Relaxed point defects in Gd2W4O15 (P21/c)

Each is one defect in a periodic cell, named by the atoms that it adds and removes. Nearby atoms may have rearranged, and its site needn't be the most stable one. Unless it was free, the lattice is the bulk crystal's, which may come from another functional.

One W vacancy (Gd8O60W15, net moment 2 μB), relaxed in r2SCAN:
83
Lattice="-3.8949 0 -10.3631 -0.9999 -9.7533 -20.7313 0.9999 -9.7533 20.7313" pbc="T T T"
O -3.154 -10.509 -22.637
O -4.08 -13.35 -21.828
W -3.726 -7.196 -20.518
O -3.972 -11.414 -19.685
O -3.027 -8.234 -19.245
Gd -3.791 -9.935 -17.952
O -2.589 -11.758 -17.163
W -2.688 -13.529 -17.146
O -4.116 -8.302 -16.331
O -2.469 -14.496 -15.547
O -2.437 -4.813 -15.405
O -0.769 -11.221 -14.733
O -2.122 -7.583 -13.943
W -2.138 -5.831 -13.834
O -3.452 -10.035 -13.412
Gd -1.112 -9.519 -13.178
O -2.91 -14.84 -12.544
O -2.93 -5.25 -12.38
O -1.979 -10.98 -11.501
O -0.742 -8.146 -11.35
O -3.894 -18.948 -10.802
W -1.119 -12.212 -10.498
O -2.315 -13.108 -9.54
O -0.96 -6.083 -9.367
O -2.228 -3.342 -9.438
O -1.161 -15.998 -9.215
W -3.578 -8.803 -8.784
O -3.598 -7.05 -8.792
O -1.881 -9.205 -8.581
Gd -2.55 -5.12 -8.049
Gd -2.476 -14.695 -7.936
O -3.164 -18.613 -7.84
O -0.525 -13.831 -7.032
O -0.523 -4.412 -6.997
O -3.31 -13.275 -6.294
O -1.482 -10.976 -6.272
O -3.314 -3.563 -6.348
O -1.516 -1.247 -6.282
O -2.495 -16.221 -6.215
O -2.434 -6.505 -6.178
W -2.456 -12.055 -5.264
W -2.461 -2.371 -5.287
W -1.433 -17.075 -5.069
W -1.397 -7.364 -5.022
O -1.408 -3.233 -4.168
O -2.391 -18.201 -4.114
O -1.44 -12.902 -4.09
O -2.402 -8.445 -4.065
O -0.593 -15.876 -4.021
O -0.539 -6.18 -3.95
O -3.319 -5.384 -3.342
O -3.331 -15.195 -3.203
Gd -1.332 -14.359 -2.236
Gd -1.32 -4.587 -2.242
O -2.068 -10.315 -1.902
W -0.372 -10.657 -1.615
W -0.426 -0.968 -1.567
O -0.341 -12.411 -1.487
O -0.304 -2.769 -1.496
O -2.954 -13.301 -0.962
O -1.499 -15.988 -0.647
O -1.732 -6.236 -0.645
O -0.098 -9.632 -0.039
W -2.918 -7.231 0.202
O -0.264 -0.679 0.352
O -2.961 -11.232 1.083
O -2.107 -8.412 1.303
O -0.969 -4.545 2.181
O -0.888 -14.576 2.323
Gd -2.65 -10.038 2.984
O -0.419 -9.515 3.025
O -1.733 -12.018 3.618
W -1.733 -13.779 3.668
O -3.167 -8.231 4.314
O 0.221 -11.14 5.984
O -1.157 -7.498 6.693
W -1.124 -5.74 6.755
O -2.464 -10.11 7.332
Gd -0.264 -9.49 7.525
O -0.886 -11.052 9.195
O 0.063 -8.103 9.347
W -0.072 -12.179 10.316
O -1.172 -9.146 12.273
